Relaxed surfaces of Sr2Pb (Pnma)

Miller indices refer to the conventional cell with roughly a = 8.4 Å, b = 5.4 Å, c = 10.1 Å. A slab's termination, or an adsorbate's site, needn't be the most stable one. Unless it was free, the lattice is the bulk crystal's, which may come from another functional.

A (001) slab (8 Pb and 16 Sr atoms), relaxed in r2SCAN:
24
Lattice="5.4293 0 0 0 8.5175 0 0 0 34.2779" pbc="T T F"
Sr 4.072 0.261 7.907
Pb 1.357 2.053 8.609
Sr 1.357 5.409 8.654
Sr 4.072 3.015 10.356
Pb 4.072 6.419 10.479
Sr 1.357 0.103 11.356
Sr 1.357 4.346 12.805
Pb 4.072 2.092 13.583
Sr 4.072 7.159 13.806
Sr 1.357 1.282 15.385
Pb 1.357 6.373 15.64
Sr 4.072 4.071 16.438
Sr 4.072 8.33 17.839
Pb 1.357 2.114 18.638
Sr 1.357 5.541 18.893
Sr 4.072 2.901 20.472
Pb 4.072 6.35 20.695
Sr 1.357 0.087 21.473
Sr 1.357 4.361 22.922
Pb 4.072 2.161 23.799
Sr 4.072 7.274 23.922
Sr 1.357 1.15 25.624
Pb 1.357 6.312 25.669
Sr 4.072 4.519 26.371

A (100) slab (8 Pb and 16 Sr atoms), relaxed in r2SCAN:
24
Lattice="5.4293 0 0 0 10.1526 0 0 0 32.097" pbc="T T F"
Sr 1.357 8.307 8.096
Sr 1.357 4.225 8.593
Pb 4.072 6.353 9.327
Pb 1.357 1.182 9.839
Sr 4.072 9.631 10.555
Sr 4.072 3.381 11.477
Sr 1.357 7.011 11.973
Sr 1.357 0.867 13.206
Pb 1.357 4.142 13.868
Pb 4.072 9.087 13.972
Sr 4.072 5.852 14.776
Sr 4.072 1.837 15.912
Sr 1.357 8.315 16.185
Sr 1.357 4.301 17.321
Pb 1.357 1.065 18.125
Pb 4.072 6.01 18.229
Sr 4.072 9.286 18.891
Sr 4.072 3.141 20.124
Sr 1.357 6.771 20.62
Sr 1.357 0.521 21.542
Pb 4.072 8.971 22.258
Pb 1.357 3.799 22.77
Sr 4.072 5.928 23.504
Sr 4.072 1.846 24.001

A (210) slab (16 Pb and 32 Sr atoms), relaxed in r2SCAN:
48
Lattice="10.1526 0 0 0 13.8006 0 0 0 27.1507" pbc="T T F"
Pb 1.169 0.267 7.879
Pb 3.907 7.167 7.879
Sr 3.27 3.791 7.981
Sr 1.806 10.691 7.981
Sr 0.688 6.881 8.211
Sr 4.388 13.781 8.211
Sr 9.276 2.787 8.284
Sr 5.953 9.688 8.284
Sr 6.74 6.029 9.409
Sr 8.489 12.929 9.409
Pb 6.155 2.514 9.461
Pb 9.073 9.414 9.461
Pb 0.906 4.532 10.689
Pb 4.17 11.433 10.689
Sr 1.754 1.11 11.166
Sr 3.322 8.01 11.166
Sr 4.186 4.157 11.735
Sr 0.89 11.058 11.735
Sr 5.731 0.297 12.043
Sr 9.497 7.197 12.043
Sr 8.296 3.271 12.337
Sr 6.933 10.171 12.337
Pb 6.262 6.615 12.839
Pb 8.967 13.515 12.839
Pb 3.89 1.929 14.312
Pb 1.186 8.829 14.312
Sr 1.857 5.273 14.814
Sr 3.219 12.173 14.814
Sr 0.655 1.347 15.107
Sr 4.421 8.247 15.107
Sr 5.966 4.386 15.416
Sr 9.263 11.287 15.416
Sr 6.83 0.533 15.985
Sr 8.399 7.434 15.985
Pb 9.246 4.011 16.462
Pb 5.983 10.912 16.462
Sr 3.413 2.515 17.742
Pb 3.997 6.03 17.689
Sr 1.664 9.415 17.742
Pb 1.079 12.93 17.689
Sr 9.464 1.663 18.94
Sr 0.877 5.756 18.867
Sr 5.765 8.563 18.94
Sr 4.199 12.657 18.867
Sr 6.882 4.753 19.17
Sr 8.346 11.653 19.17
Pb 6.245 1.377 19.272
Pb 8.983 8.277 19.272

A (111) slab (12 Pb and 24 Sr atoms), relaxed in r2SCAN:
36
Lattice="10.1007 0 0 2.9183 11.1371 0 0 0 28.0893" pbc="T T F"
Sr 10.334 10.231 8.24
Sr 8.942 4.158 8.464
Sr 11.761 6.722 8.582
Pb 8.559 7.406 9.417
Pb 6.733 1.968 9.513
Sr 5.14 4.893 9.913
Sr 3.494 0.827 9.966
Pb 3.113 9.301 10.125
Pb 1.786 3.813 10.287
Sr 9.742 1.283 11.098
Sr 6.025 8.374 11.502
Sr 9.808 9.477 11.849
Sr 2.424 6.637 12.144
Sr 8.82 5.228 12.422
Sr 6.098 2.337 12.689
Pb 5.431 5.59 13.412
Pb 6.875 11.009 13.585
Sr 2.287 2.976 13.757
Sr 3.55 10.043 14.333
Pb 9.062 2.011 14.504
Pb 10.506 7.429 14.678
Sr 9.839 10.683 15.4
Sr 7.117 7.791 15.667
Sr 3.413 6.382 15.945
Sr 6.13 3.542 16.24
Sr 9.912 4.645 16.588
Sr 3.277 0.599 16.991
Pb 4.05 9.206 17.802
Pb 2.723 3.718 17.964
Sr 9.525 1.055 18.123
Sr 10.798 8.126 18.176
Pb 9.204 11.051 18.577
Pb 7.378 5.613 18.673
Sr 4.176 6.297 19.507
Sr 6.995 8.861 19.625
Sr 5.604 2.788 19.849

A (112) slab (16 Pb and 32 Sr atoms), relaxed in r2SCAN:
48
Lattice="10.1007 0 0 -4.2641 13.6718 0 0 0 27.5596" pbc="T T F"
Sr -1.308 6.15 7.602
Pb 0.723 0.155 8.078
Pb 6.715 3.689 8.176
Sr 5.662 10.69 8.211
Sr 3.42 2.611 8.305
Sr 1.409 8.747 8.558
Sr 7.385 0.202 8.747
Sr -0.812 12.182 8.852
Pb 1.719 5.538 9.349
Sr -0.343 2.948 9.443
Sr 5.114 6.383 9.377
Pb -1.847 8.938 9.537
Pb 3.143 10.721 10.575
Pb 4.056 0.658 11.403
Sr 6.219 3.182 11.379
Sr -3.573 13.286 11.558
Sr -1.29 6.147 11.786
Sr 2.484 7.593 11.963
Sr 6.017 9.308 12.076
Sr 2.353 3.66 12.289
Sr -0.248 10.534 12.353
Pb 9.153 2.357 12.924
Sr 2.72 13.248 12.896
Pb 5.409 6.064 13.006
Pb 0.427 7.608 14.554
Pb -3.317 11.315 14.636
Sr 3.117 0.424 14.663
Sr 6.085 3.138 15.206
Sr 3.484 10.011 15.27
Sr -0.181 4.364 15.483
Sr 3.353 6.078 15.597
Sr 7.127 7.525 15.773
Sr 9.409 0.386 16.001
Sr -0.382 10.49 16.18
Pb 1.78 13.014 16.157
Pb 2.694 2.951 16.985
Pb 7.684 4.734 18.022
Sr 6.18 10.724 18.117
Sr 0.722 7.289 18.183
Pb 4.118 8.134 18.211
Sr 6.648 1.49 18.708
Sr -1.548 13.47 18.812
Sr 4.427 4.924 19.001
Sr 0.175 2.981 19.348
Sr 2.417 11.061 19.254
Pb -0.879 9.983 19.384
Pb 5.114 13.517 19.482
Sr 7.145 7.522 19.957

A (102) slab (12 Pb and 24 Sr atoms), relaxed in r2SCAN:
36
Lattice="5.4293 0 0 0 19.8309 0 0 0 28.4385" pbc="T T F"
Sr 1.357 17.698 7.795
Sr 4.072 1.001 8.455
Sr 4.072 9.467 8.536
Sr 4.072 5.34 9.183
Pb 1.357 7.606 9.59
Pb 4.072 17.568 9.618
Pb 1.357 2.478 9.859
Pb 4.072 12.356 10.27
Sr 1.357 14.472 10.43
Sr 1.357 10.668 11.186
Sr 1.357 19.069 11.583
Sr 4.072 2.228 12.018
Sr 1.357 5.285 12.028
Sr 4.072 8.192 12.545
Sr 4.072 16.375 12.838
Sr 4.072 12.462 13.581
Pb 4.072 4.979 13.986
Pb 1.357 14.9 14.163
Pb 4.072 19.564 14.275
Pb 1.357 9.654 14.452
Sr 1.357 2.171 14.857
Sr 1.357 18.089 15.6
Sr 1.357 6.441 15.894
Sr 4.072 9.349 16.411
Sr 1.357 12.405 16.42
Sr 4.072 15.395 16.855
Sr 4.072 3.965 17.252
Sr 4.072 0.161 18.008
Pb 1.357 2.277 18.168
Pb 4.072 12.155 18.58
Pb 4.072 7.027 18.848
Pb 1.357 16.896 18.82
Sr 1.357 9.293 19.255
Sr 1.357 5.166 19.903
Sr 1.357 13.632 19.984
Sr 4.072 16.766 20.644
